Relaxed crystal structures

KCuSe (P63/mmc), relaxed in r2SCANh:
{"group": "P6_3/mmc", "cell": {"a": 4.161, "c": 9.632}, "sites": [["K", "2a", 0, 0, 0], ["Cu", "2c", "1/3", "2/3", 0.25], ["Se", "2d", "1/3", "2/3", 0.75]]}

Cu2ZnSiSe4 (Pmn21), relaxed in PBEsol:
{"group": "Pmn2_1", "cell": {"a": 7.704, "b": 6.713, "c": 6.408}, "sites": [["Cu", "4b", 0.2477, 0.1738, 0], ["Zn", "2a", 0, 0.3481, 0.4898], ["Si", "2a", 0, 0.6688, 0.9897], ["Se", "2a", 0, 0.3454, 0.8727], ["Se", "2a", 0, 0.6833, 0.3503], ["Se", "4b", 0.2413, 0.8392, 0.8691]]}

RbEr2Cu3Se5 (Cmcm), relaxed in r2SCAN:
{"group": "Cmcm", "cell": {"a": 4.079, "b": 14.421, "c": 16.991}, "sites": [["Rb", "4c", 0, 0.0612, 0.25], ["Er", "8f", 0, 0.1929, 0.5928], ["Cu", "4c", 0, 0.3423, 0.25], ["Cu", "8f", 0, 0.4174, 0.5301], ["Se", "4c", 0, 0.7554, 0.25], ["Se", "8f", 0, 0.1665, 0.0702], ["Se", "8f", 0, 0.4388, 0.1163]]}

Cu2ZnTiSe4 (Pmn21), relaxed in r2SCAN:
{"group": "Pmn2_1", "cell": {"a": 7.908, "b": 6.813, "c": 6.541}, "sites": [["Cu", "4b", 0.2493, 0.1721, 0], ["Zn", "2a", 0, 0.3366, 0.4924], ["Ti", "2a", 0, 0.6686, 0.991], ["Se", "2a", 0, 0.3347, 0.8696], ["Se", "2a", 0, 0.674, 0.36], ["Se", "4b", 0.2486, 0.8399, 0.8669]]}
